Relaxed structures: P-31c Ti3O(0001) on Cmcm Hf3AlN(010)

4 cells of Ti3O(0001) on 3 of Hf3AlN(010), with [1-100] along [001]; the film is strained by −0.5% and −3.6% in the plane and +1.3% along its normal. The learned potential PET-MAD placed the film on the substrate, for up to three pairs of terminations. DFT then relaxed up to 6 Å on each side of the interface, with the rest of the substrate held and the rest of the film rigid, and the same atoms of each slab alone.

The interface (18 Al, 54 Hf, 18 N, 24 O and 72 Ti atoms), relaxed in r2SCAN+rVV10:
186
Lattice="0 8.834 0 -9.8844 0 0 0 0 44.8" pbc="T T F"
Al -6.59 6.622 6.951
Al -3.295 6.622 6.951
Al -0.001 6.622 6.951
Al -8.241 2.212 7.197
Al -4.946 2.212 7.197
Al -1.651 2.212 7.197
Hf -8.24 4.839 8.475
Hf -4.945 4.839 8.475
Hf -1.65 4.839 8.475
Hf -8.24 8.41 8.471
Hf -4.945 8.41 8.471
Hf -1.651 8.41 8.471
Hf -6.591 2.208 9.474
Hf -3.296 2.208 9.474
Hf -0.002 2.208 9.474
N -6.593 4.433 9.909
N -3.298 4.433 9.909
N -0.003 4.433 9.909
N -6.591 8.813 9.904
N -3.296 8.813 9.904
N -0.002 8.813 9.904
Hf -6.589 6.625 10.444
Hf -3.294 6.625 10.444
Hf 0.001 6.625 10.444
Hf -8.239 0.361 11.385
Hf -4.944 0.361 11.385
Hf -1.649 0.361 11.385
Hf -8.238 4.058 11.386
Hf -4.943 4.058 11.386
Hf -1.649 4.058 11.386
Al -8.237 6.625 12.731
Al -4.942 6.625 12.731
Al -1.647 6.625 12.731
Al -6.59 2.208 12.801
Al -3.295 2.208 12.801
Al 0 2.208 12.801
Hf -6.59 4.789 14.142
Hf -3.295 4.789 14.142
Hf 0 4.789 14.142
Hf -6.59 8.462 14.142
Hf -3.295 8.462 14.142
Hf 0 8.462 14.142
Hf -8.237 2.208 15.105
Hf -4.942 2.208 15.105
Hf -1.647 2.208 15.105
N -8.237 0 15.597
N -4.942 0 15.597
N -1.647 0 15.597
N -8.237 4.417 15.597
N -4.942 4.417 15.597
N -1.647 4.417 15.597
Hf -8.237 6.625 16.09
Hf -4.942 6.625 16.09
Hf -1.647 6.625 16.09
Hf -6.59 0.372 17.053
Hf -3.295 0.372 17.053
Hf 0 0.372 17.053
Hf -6.59 4.045 17.053
Hf -3.295 4.045 17.053
Hf 0 4.045 17.053
Al -8.231 2.207 18.408
Al -4.941 2.208 18.419
Al -1.652 2.208 18.407
Al -6.587 6.622 18.368
Al -3.296 6.622 18.369
Al 0.001 6.622 18.368
Hf -1.645 4.849 19.844
Hf -8.236 8.391 19.842
Hf -4.943 8.395 19.847
Hf -8.237 4.842 19.853
Hf -4.94 4.848 19.855
Hf -1.645 8.402 19.854
Hf -9.883 2.202 20.611
Hf -6.596 2.215 20.637
Hf -3.283 2.19 20.634
N -6.59 0.011 21.285
N -0.003 0.005 21.273
N -6.582 4.423 21.301
N -3.289 4.394 21.29
N -0.001 4.405 21.274
N -3.294 8.813 21.291
Hf -6.61 6.621 21.98
Hf -3.272 6.612 21.986
Hf -0.001 6.628 21.991
Hf -8.248 0.546 22.64
Hf -4.945 0.536 22.643
Hf -1.631 3.86 22.649
Hf -1.64 0.586 22.662
Hf -8.26 3.832 22.655
Hf -4.907 3.832 22.654
Ti -1.364 5.934 24.855
Ti -8.673 7.493 24.921
Ti -6.171 5.929 24.996
Ti -3.804 7.6 24.989
Ti -3.707 1.627 25.061
Ti -6.321 3.002 25.088
Ti -6.278 0.099 25.19
Ti -8.789 1.649 25.186
Ti -3.779 4.486 25.205
Ti -8.761 4.658 25.214
Ti -1.298 0 25.277
Ti -1.278 3.016 25.281
Ti -5.473 1.634 27.335
Ti -7.916 6.072 27.311
Ti -2.994 6.06 27.256
Ti -5.465 7.41 27.293
Ti -0.513 7.369 27.298
Ti -7.975 0.111 27.376
Ti -3.034 0.113 27.377
Ti -0.53 1.592 27.415
Ti -7.963 3.026 27.363
Ti -3.007 3.01 27.396
Ti -5.505 4.52 27.375
Ti -0.549 4.536 27.385
O -7.096 1.57 28.625
O -4.645 3.07 28.64
O -9.555 5.978 28.617
O -4.619 5.987 28.599
O -7.091 7.489 28.615
O -2.163 7.477 28.603
O -2.164 1.557 28.657
O -9.581 3.069 28.651
Ti -6.258 0.1 29.873
Ti -1.318 0.086 29.886
Ti -8.721 1.62 29.915
Ti -3.793 1.617 29.916
Ti -6.264 3.018 29.916
Ti -1.319 3.015 29.931
Ti -8.726 4.528 29.884
Ti -3.792 4.532 29.878
Ti -6.256 6.045 29.897
Ti -1.322 6.035 29.887
Ti -8.734 7.436 29.897
Ti -3.793 7.432 29.9
Ti -7.985 0.134 32.114
Ti -3.043 0.134 32.114
Ti -5.52 1.553 32.123
Ti -0.577 1.553 32.123
Ti -7.975 3.057 32.139
Ti -3.033 3.057 32.139
Ti -5.514 4.551 32.114
Ti -0.572 4.551 32.114
Ti -7.991 5.97 32.123
Ti -3.049 5.97 32.123
Ti -5.504 7.474 32.139
Ti -0.562 7.474 32.139
O -9.623 0.106 33.398
O -4.681 0.106 33.398
O -7.157 1.583 33.408
O -2.214 1.583 33.408
O -7.152 4.523 33.398
O -2.21 4.523 33.398
O -9.628 6 33.408
O -4.686 6 33.408
Ti -6.329 3.056 34.647
Ti -1.387 3.056 34.647
Ti -8.8 7.473 34.647
Ti -3.858 7.473 34.647
Ti -6.32 0.129 34.67
Ti -1.377 0.129 34.67
Ti -8.796 1.562 34.664
Ti -3.854 1.562 34.664
Ti -8.791 4.546 34.67
Ti -3.849 4.546 34.67
Ti -6.325 5.979 34.664
Ti -1.383 5.979 34.664
Ti -7.972 0.111 36.938
Ti -3.03 0.111 36.938
Ti -5.564 1.637 36.93
Ti -0.622 1.637 36.93
Ti -8.035 3.007 36.923
Ti -3.093 3.007 36.923
Ti -5.501 4.528 36.938
Ti -0.559 4.528 36.938
Ti -8.035 6.054 36.93
Ti -3.093 6.054 36.93
Ti -5.564 7.424 36.923
Ti -0.622 7.424 36.923
O -7.21 1.576 37.901
O -2.268 1.576 37.901
O -9.676 3.063 37.904
O -4.734 3.063 37.904
O -9.682 5.993 37.901
O -4.739 5.993 37.901
O -7.205 7.48 37.904
O -2.263 7.48 37.904

The strained slab of P-31c Ti3O(0001) alone (24 O and 72 Ti atoms), relaxed in r2SCAN+rVV10:
96
Lattice="0 8.834 0 -9.8844 0 0 0 0 25.92" pbc="T T F"
Ti -6.223 0.084 6.606
Ti -1.28 0.084 6.606
Ti -8.691 1.529 6.571
Ti -3.749 1.529 6.571
Ti -6.222 3.072 6.573
Ti -1.28 3.072 6.573
Ti -8.693 4.502 6.606
Ti -3.751 4.501 6.606
Ti -6.222 5.945 6.57
Ti -1.28 5.945 6.57
Ti -8.691 7.488 6.574
Ti -3.749 7.488 6.574
Ti -7.937 0.09 8.812
Ti -2.995 0.09 8.812
Ti -5.478 1.606 8.758
Ti -0.535 1.606 8.758
Ti -7.949 2.99 8.763
Ti -3.007 2.989 8.763
Ti -5.465 4.507 8.812
Ti -0.523 4.507 8.812
Ti -7.949 6.023 8.759
Ti -3.007 6.023 8.758
Ti -5.478 7.407 8.762
Ti -0.536 7.406 8.762
O -7.096 1.555 10.06
O -2.154 1.555 10.06
O -9.572 3.041 10.063
O -4.63 3.042 10.063
O -9.567 5.972 10.06
O -4.625 5.972 10.06
O -7.101 7.459 10.063
O -2.159 7.459 10.063
Ti -6.258 0.085 11.314
Ti -1.315 0.085 11.314
Ti -8.73 1.601 11.345
Ti -3.787 1.601 11.345
Ti -8.729 4.502 11.314
Ti -3.787 4.502 11.314
Ti -6.259 6.018 11.345
Ti -1.316 6.018 11.345
Ti -6.262 3.001 11.351
Ti -1.32 3.001 11.351
Ti -8.733 7.418 11.351
Ti -3.791 7.417 11.351
Ti -7.985 0.117 13.552
Ti -3.043 0.117 13.552
Ti -5.52 1.535 13.56
Ti -0.578 1.535 13.56
Ti -7.975 3.04 13.576
Ti -3.033 3.04 13.576
Ti -5.514 4.534 13.552
Ti -0.572 4.534 13.552
Ti -7.991 5.952 13.56
Ti -3.049 5.952 13.56
Ti -5.504 7.457 13.576
Ti -0.562 7.457 13.576
O -9.623 0.089 14.835
O -4.681 0.089 14.835
O -7.157 1.566 14.845
O -2.215 1.566 14.845
O -7.152 4.506 14.835
O -2.21 4.506 14.835
O -9.628 5.983 14.845
O -4.686 5.983 14.845
Ti -6.32 0.112 16.107
Ti -1.377 0.112 16.107
Ti -8.796 1.544 16.102
Ti -3.854 1.544 16.102
Ti -6.329 3.039 16.084
Ti -1.387 3.039 16.084
Ti -8.791 4.529 16.107
Ti -3.849 4.529 16.107
Ti -6.325 5.962 16.102
Ti -1.383 5.962 16.102
Ti -8.8 7.456 16.084
Ti -3.858 7.456 16.084
Ti -7.972 0.093 18.376
Ti -3.03 0.093 18.376
Ti -5.564 1.62 18.368
Ti -0.622 1.62 18.368
Ti -8.035 2.989 18.361
Ti -3.093 2.989 18.361
Ti -5.501 4.51 18.376
Ti -0.559 4.51 18.376
Ti -8.035 6.037 18.368
Ti -3.093 6.037 18.368
Ti -5.564 7.407 18.361
Ti -0.622 7.407 18.361
O -7.211 1.559 19.338
O -2.268 1.559 19.338
O -9.677 3.046 19.341
O -4.734 3.046 19.341
O -9.682 5.976 19.338
O -4.739 5.976 19.338
O -7.205 7.463 19.341
O -2.263 7.463 19.341

The interface (18 Al, 54 Hf, 18 N, 24 O and 72 Ti atoms), relaxed in r2SCAN+rVV10:
186
Lattice="0 8.834 0 -9.8844 0 0 0 0 44.8" pbc="T T F"
Al -9.883 6.626 6.761
Al -6.588 6.626 6.761
Al -3.293 6.626 6.761
Hf -8.241 4.839 8.298
Hf -4.946 4.839 8.298
Hf -1.651 4.839 8.298
Hf -8.24 8.414 8.298
Hf -4.945 8.414 8.298
Hf -1.65 8.414 8.298
Hf -6.593 2.208 9.287
Hf -3.298 2.208 9.287
Hf -0.003 2.208 9.287
N -6.592 4.44 9.744
N -3.297 4.44 9.744
N -0.003 4.44 9.744
N -6.592 8.807 9.747
N -3.297 8.807 9.747
N -0.002 8.807 9.747
Hf -6.589 6.624 10.257
Hf -3.294 6.624 10.257
Hf 0.001 6.624 10.257
Hf -8.238 0.366 11.197
Hf -4.943 0.366 11.197
Hf -1.648 0.366 11.197
Hf -8.238 4.05 11.194
Hf -4.943 4.05 11.194
Hf -1.648 4.05 11.194
Al -8.237 6.625 12.549
Al -4.942 6.625 12.549
Al -1.647 6.625 12.549
Al -6.59 2.208 12.619
Al -3.295 2.208 12.619
Al 0 2.208 12.619
Hf -6.59 4.789 13.96
Hf -3.295 4.789 13.96
Hf 0 4.789 13.96
Hf -6.59 8.462 13.96
Hf -3.295 8.462 13.96
Hf 0 8.462 13.96
Hf -8.237 2.208 14.923
Hf -4.942 2.208 14.923
Hf -1.647 2.208 14.923
N -8.237 0 15.415
N -4.942 0 15.415
N -1.647 0 15.415
N -8.237 4.417 15.415
N -4.942 4.417 15.415
N -1.647 4.417 15.415
Hf -8.237 6.625 15.908
Hf -4.942 6.625 15.908
Hf -1.647 6.625 15.908
Hf -6.59 0.372 16.871
Hf -3.295 0.372 16.871
Hf 0 0.372 16.871
Hf -6.59 4.045 16.871
Hf -3.295 4.045 16.871
Hf 0 4.045 16.871
Al -9.88 6.623 18.212
Al -6.583 6.623 18.2
Al -3.3 6.622 18.204
Al -8.226 2.207 18.291
Al -4.955 2.206 18.3
Al -1.645 2.205 18.281
Hf -8.219 4.793 19.628
Hf -4.94 4.79 19.643
Hf -1.659 4.778 19.618
Hf -8.219 8.447 19.628
Hf -4.939 8.45 19.643
Hf -1.66 8.464 19.621
Hf -9.867 2.201 20.57
Hf -6.605 2.203 20.611
Hf -3.295 2.199 20.597
N -9.874 4.46 21.031
N -9.867 8.778 21.035
N -6.585 4.45 21.08
N -3.296 4.43 21.075
N -6.592 8.787 21.076
N -3.294 8.807 21.081
Hf -3.291 6.617 21.584
Hf -0.112 6.618 21.555
Hf -6.433 6.618 21.689
Hf -1.614 0.319 22.529
Hf -1.623 4.067 22.522
Hf -4.949 0.357 22.562
Hf -4.941 4.037 22.566
Hf -8.247 4.464 22.583
Hf -8.242 8.768 22.59
Al -9.595 2.203 23.386
Al -7.012 2.198 23.555
Al -3.228 2.183 23.619
Ti -3.814 6.574 24.673
Ti -8.408 6.607 24.856
Ti -6.135 4.946 25.188
Ti -1.022 5.176 25.22
Ti -1.008 8.045 25.229
Ti -6.117 8.269 25.168
Ti -3.546 0.295 25.327
Ti -8.569 3.737 25.349
Ti -3.505 4.039 25.338
Ti -8.59 0.671 25.376
Ti -5.398 2.191 25.485
Ti -1.204 2.151 25.452
Ti -5.178 6.65 27.305
Ti -0.182 6.629 27.416
Ti -7.643 2.241 27.452
Ti -2.848 2.233 27.511
Ti -0.307 3.609 27.528
Ti -7.693 5.173 27.523
Ti -2.674 5.195 27.539
Ti -7.686 8.015 27.494
Ti -2.71 7.984 27.525
Ti -5.248 0.697 27.643
Ti -0.314 0.7 27.597
Ti -5.206 3.697 27.591
O -6.789 6.603 28.745
O -9.289 2.183 28.779
O -4.382 2.197 28.843
O -6.874 3.689 28.791
O -1.918 3.665 28.798
O -1.831 6.599 28.79
O -4.37 8.04 28.781
O -9.31 8.08 28.785
Ti -8.464 0.715 30.033
Ti -3.527 0.7 30.041
Ti -6.011 5.145 30.035
Ti -1.048 5.132 30.033
Ti -8.457 6.649 30.047
Ti -3.528 6.628 30.038
Ti -6.009 2.238 30.076
Ti -1.054 2.23 30.068
Ti -8.478 3.634 30.077
Ti -3.524 3.637 30.091
Ti -5.994 8.033 30.068
Ti -1.049 8.036 30.082
Ti -5.245 0.743 32.275
Ti -0.302 0.743 32.275
Ti -7.722 2.162 32.283
Ti -2.779 2.162 32.283
Ti -5.235 3.667 32.299
Ti -0.293 3.667 32.299
Ti -7.716 5.16 32.275
Ti -2.773 5.16 32.275
Ti -5.25 6.579 32.283
Ti -0.308 6.579 32.283
Ti -7.706 8.084 32.299
Ti -2.764 8.084 32.299
O -6.883 0.716 33.559
O -1.941 0.716 33.559
O -9.359 2.192 33.569
O -4.416 2.192 33.569
O -9.354 5.133 33.559
O -4.412 5.133 33.559
O -6.888 6.609 33.569
O -1.945 6.609 33.569
Ti -8.521 0.739 34.831
Ti -3.579 0.739 34.831
Ti -6.056 2.171 34.825
Ti -1.114 2.171 34.825
Ti -8.531 3.666 34.808
Ti -3.589 3.666 34.808
Ti -6.05 5.156 34.831
Ti -1.108 5.156 34.831
Ti -8.527 6.588 34.825
Ti -3.585 6.588 34.825
Ti -6.06 8.083 34.808
Ti -1.118 8.083 34.808
Ti -5.232 0.72 37.099
Ti -0.289 0.72 37.099
Ti -7.766 2.247 37.091
Ti -2.824 2.247 37.091
Ti -5.295 3.616 37.084
Ti -0.352 3.616 37.084
Ti -7.703 5.137 37.099
Ti -2.761 5.137 37.099
Ti -5.295 6.664 37.091
Ti -0.353 6.664 37.091
Ti -7.766 8.033 37.084
Ti -2.824 8.033 37.084
O -9.412 2.186 38.061
O -4.47 2.186 38.061
O -6.936 3.673 38.064
O -1.994 3.673 38.064
O -6.941 6.603 38.061
O -1.999 6.603 38.061
O -9.407 8.09 38.064
O -4.465 8.09 38.064

The interface (18 Al, 54 Hf, 18 N, 24 O and 72 Ti atoms), relaxed in r2SCAN+rVV10:
186
Lattice="0 8.834 0 -9.8844 0 0 0 0 43.2" pbc="T T F"
Hf -9.883 4.98 6.523
Hf -6.588 4.98 6.523
Hf -3.294 4.98 6.523
Hf -6.589 8.271 6.526
Hf -3.294 8.271 6.526
Hf 0.001 8.271 6.526
Hf -8.237 2.208 7.338
Hf -4.942 2.208 7.338
Hf -1.647 2.208 7.338
N -8.238 4.468 7.888
N -4.943 4.468 7.888
N -1.648 4.468 7.888
N -8.237 8.783 7.891
N -4.942 8.783 7.891
N -1.647 8.783 7.891
Hf -8.233 6.625 8.523
Hf -4.939 6.625 8.523
Hf -1.644 6.625 8.523
Hf -9.883 0.398 9.338
Hf -6.588 0.398 9.338
Hf -3.293 0.398 9.338
Hf -9.883 4.018 9.333
Hf -6.588 4.018 9.333
Hf -3.294 4.018 9.333
Al -8.235 2.21 10.772
Al -4.94 2.21 10.772
Al -1.645 2.21 10.772
Al -9.881 6.624 10.77
Al -6.586 6.624 10.77
Al -3.291 6.624 10.77
Hf -8.237 4.789 12.108
Hf -4.942 4.789 12.108
Hf -1.647 4.789 12.108
Hf -8.237 8.462 12.108
Hf -4.942 8.462 12.108
Hf -1.647 8.462 12.108
Hf -6.59 2.208 13.071
Hf -3.295 2.208 13.071
Hf 0 2.208 13.071
N -6.59 0 13.564
N -3.295 0 13.564
N 0 0 13.564
N -6.59 4.417 13.564
N -3.295 4.417 13.564
N 0 4.417 13.564
Hf -6.59 6.625 14.056
Hf -3.295 6.625 14.056
Hf 0 6.625 14.056
Hf -8.237 0.372 15.019
Hf -4.942 0.372 15.019
Hf -1.647 0.372 15.019
Hf -8.237 4.045 15.019
Hf -4.942 4.045 15.019
Hf -1.647 4.045 15.019
Al -6.59 2.208 16.43
Al -3.295 2.208 16.43
Al 0 2.208 16.43
Al -8.237 6.625 16.36
Al -4.942 6.625 16.36
Al -1.647 6.625 16.36
Hf -6.594 4.738 17.742
Hf -3.278 4.774 17.739
Hf -0.014 4.774 17.783
Hf -6.596 8.505 17.751
Hf -3.275 8.471 17.782
Hf -0.011 8.482 17.787
Hf -4.93 2.182 18.743
Hf -8.237 2.22 18.756
Hf -1.645 2.196 18.775
N -4.942 0.002 19.224
N -8.225 4.405 19.232
N -4.934 4.398 19.167
N -1.647 4.432 19.232
N -8.242 8.833 19.23
N -1.631 8.812 19.276
Hf -4.998 6.625 19.543
Hf -8.229 6.62 19.566
Hf -1.644 6.619 19.785
Hf -3.312 4.029 20.605
Hf -3.3 0.198 20.75
Hf -9.854 0.427 20.727
Hf -6.603 0.382 20.699
Hf -9.88 4.096 20.734
Hf -6.522 4.081 20.703
Al -6.674 6.647 21.841
Al -3.809 6.387 21.924
Al -4.761 2.086 21.983
Al -1.74 2.237 22.024
Al -8.191 2.34 21.986
Al -9.623 6.713 21.991
Ti -8.241 4.639 23.465
Ti -5.294 8.393 23.508
Ti -3.348 3.884 23.848
Ti -0.912 5.19 23.835
Ti -0.754 8.681 23.778
Ti -7.985 0.742 23.982
Ti -3.147 1.088 23.968
Ti -6.079 2.769 24.02
Ti -5.532 5.514 23.975
Ti -0.147 2.563 24.062
Ti -7.864 7.157 24.109
Ti -2.906 7.029 24.159
Ti -0.004 6.907 26.038
Ti -4.947 1.179 26.067
Ti -2.339 2.519 26.108
Ti -4.892 6.968 26.142
Ti -9.792 1.04 26.219
Ti -7.465 2.553 26.198
Ti -4.871 4.01 26.212
Ti -7.353 5.484 26.166
Ti -2.433 5.488 26.193
Ti -9.851 4.02 26.274
Ti -7.279 8.461 26.311
Ti -2.413 8.45 26.259
O -4.018 2.544 27.427
O -8.988 5.541 27.438
O -6.492 1.129 27.468
O -1.577 1.077 27.463
O -9.023 2.544 27.513
O -4.057 5.496 27.458
O -6.508 6.938 27.469
O -1.561 6.957 27.455
Ti -3.212 1.113 28.733
Ti -5.674 2.538 28.735
Ti -8.164 4.03 28.709
Ti -3.201 4.01 28.696
Ti -5.672 5.53 28.744
Ti -0.724 5.537 28.738
Ti -8.155 6.949 28.736
Ti -3.2 6.923 28.744
Ti -5.67 8.443 28.689
Ti -0.737 8.425 28.709
Ti -8.133 1.127 28.756
Ti -0.748 2.511 28.758
Ti -9.868 4.051 30.947
Ti -4.926 4.051 30.947
Ti -7.397 8.468 30.947
Ti -2.455 8.468 30.947
Ti -9.874 1.052 30.955
Ti -4.932 1.052 30.955
Ti -7.387 2.557 30.971
Ti -2.445 2.557 30.971
Ti -7.403 5.469 30.955
Ti -2.461 5.469 30.955
Ti -9.858 6.974 30.971
Ti -4.916 6.974 30.971
O -6.569 1.083 32.24
O -1.627 1.083 32.24
O -6.564 4.023 32.23
O -1.622 4.023 32.23
O -9.04 5.5 32.24
O -4.098 5.5 32.24
O -9.035 8.44 32.23
O -4.093 8.44 32.23
Ti -8.209 1.061 33.496
Ti -3.266 1.061 33.496
Ti -5.741 2.556 33.479
Ti -0.799 2.556 33.479
Ti -8.203 4.046 33.502
Ti -3.261 4.046 33.502
Ti -5.737 5.478 33.496
Ti -0.795 5.478 33.496
Ti -8.213 6.973 33.479
Ti -3.27 6.973 33.479
Ti -5.732 8.463 33.502
Ti -0.789 8.463 33.502
Ti -4.976 1.137 35.763
Ti -0.034 1.137 35.763
Ti -7.447 2.506 35.756
Ti -2.505 2.506 35.756
Ti -9.855 4.027 35.771
Ti -4.913 4.027 35.771
Ti -7.447 5.554 35.763
Ti -2.505 5.554 35.763
Ti -4.976 6.923 35.756
Ti -0.034 6.923 35.756
Ti -7.384 8.444 35.771
Ti -2.442 8.444 35.771
O -6.623 1.076 36.733
O -1.681 1.076 36.733
O -9.089 2.563 36.736
O -4.146 2.563 36.736
O -9.094 5.493 36.733
O -4.152 5.493 36.733
O -6.617 6.98 36.736
O -1.675 6.98 36.736
